Relaxed point defects in ZrSc3P4 (Pm-3m)

Each is one defect in a periodic cell, named by the atoms that it adds and removes. Nearby atoms may have rearranged, and its site needn't be the most stable one. Unless it was free, the lattice is the bulk crystal's, which may come from another functional.

One interstitial H atom (HP16Sc12Zr4), relaxed in r2SCAN+rVV10 with the lattice free:
33
Lattice="5.297 5.3141 5.297 -5.2799 5.2799 -5.2799 -5.297 5.297 5.3141" pbc="T T T"
Sc -5.354 7.904 -2.635
P -2.661 5.285 -0.015
P -5.31 7.927 0.003
Sc -2.674 7.947 0.039
Sc -2.658 5.285 2.634
P -0.005 5.278 2.637
P -2.661 7.934 2.634
Sc -0.012 7.931 2.634
Sc -7.971 10.527 2.637
P -5.309 10.582 2.65
P -0.013 10.581 2.639
Sc -5.309 7.932 2.652
Sc -2.659 10.582 2.652
H -7.143 12.416 3.465
Sc -2.649 7.921 5.237
P -2.671 5.284 5.28
Zr -0.023 5.296 5.285
P 2.626 5.303 5.283
P -5.302 7.93 5.305
P -0.011 7.944 5.28
Sc 2.639 7.949 5.282
Zr -5.306 10.578 5.302
P -2.657 10.575 5.305
Zr -0.008 10.593 5.287
P -5.309 13.231 5.299
Sc -2.659 13.228 5.299
P -2.724 7.997 7.883
Sc 0.026 7.964 7.917
P 2.621 7.951 7.929
P -0.011 10.6 7.936
P -2.661 13.246 7.946
Sc -2.649 10.644 7.959
Zr -0.023 10.595 10.584
